Relaxed crystal structures

Rb4CdSb2 (R-3m), relaxed in r2SCAN+rVV10:
{"group": "R-3m", "cell": {"a": 6.248, "c": 30.254}, "sites": [["Rb", "6c", 0, 0, 0.2081], ["Rb", "6c", 0, 0, 0.3834], ["Cd", "3a", 0, 0, 0], ["Sb", "6c", 0, 0, 0.0876]]}

Na4PbSb2 (R-3m), relaxed in r2SCAN+rVV10:
{"group": "R-3m", "cell": {"a": 5.213, "c": 25.38}, "sites": [["Pb", "3a", 0, 0, 0], ["Sb", "6c", 0, 0, 0.257], ["Na", "6c", 0, 0, 0.1318], ["Na", "6c", 0, 0, 0.3859]]}

Li4HgSb2 (R-3m), relaxed in r2SCAN+rVV10:
{"group": "R-3m", "cell": {"a": 4.654, "c": 22.892}, "sites": [["Hg", "3a", 0, 0, 0], ["Sb", "6c", 0, 0, 0.2509], ["Li", "6c", 0, 0, 0.1278], ["Li", "6c", 0, 0, 0.3776]]}

BaSn2Bi2Sb2 (R-3m), relaxed in r2SCAN+rVV10:
{"group": "R-3m", "cell": {"a": 4.538, "c": 40.514}, "sites": [["Ba", "3a", 0, 0, 0], ["Sb", "6c", 0, 0, 0.2773], ["Sn", "6c", 0, 0, 0.4244], ["Bi", "6c", 0, 0, 0.1469]]}

BaPb2Bi2Sb2 (R-3m), relaxed in r2SCAN+rVV10:
{"group": "R-3m", "cell": {"a": 4.601, "c": 41.337}, "sites": [["Ba", "3a", 0, 0, 0], ["Sb", "6c", 0, 0, 0.2797], ["Pb", "6c", 0, 0, 0.4228], ["Bi", "6c", 0, 0, 0.1477]]}

BaPb2Bi2Sb2 (R-3m), relaxed in r2SCAN:
{"group": "R-3m", "cell": {"a": 4.622, "c": 42.208}, "sites": [["Ba", "3a", 0, 0, 0], ["Sb", "6c", 0, 0, 0.2803], ["Pb", "6c", 0, 0, 0.4215], ["Bi", "6c", 0, 0, 0.1481]]}

BaPb2Sb2As2 (R-3m), relaxed in r2SCAN:
{"group": "R-3m", "cell": {"a": 4.371, "c": 41.14}, "sites": [["Ba", "3a", 0, 0, 0], ["As", "6c", 0, 0, 0.2823], ["Pb", "6c", 0, 0, 0.4182], ["Sb", "6c", 0, 0, 0.1485]]}

CaPb2Bi2Sb2 (R-3m), relaxed in r2SCAN:
{"group": "R-3m", "cell": {"a": 4.526, "c": 40.911}, "sites": [["Ca", "3a", 0, 0, 0], ["Sb", "6c", 0, 0, 0.2869], ["Pb", "6c", 0, 0, 0.4176], ["Bi", "6c", 0, 0, 0.1471]]}

RaPb2Bi2Sb2 (R-3m), relaxed in r2SCAN+rVV10:
{"group": "R-3m", "cell": {"a": 4.622, "c": 41.887}, "sites": [["Ra", "3a", 0, 0, 0], ["Sb", "6c", 0, 0, 0.2775], ["Pb", "6c", 0, 0, 0.4242], ["Bi", "6c", 0, 0, 0.148]]}
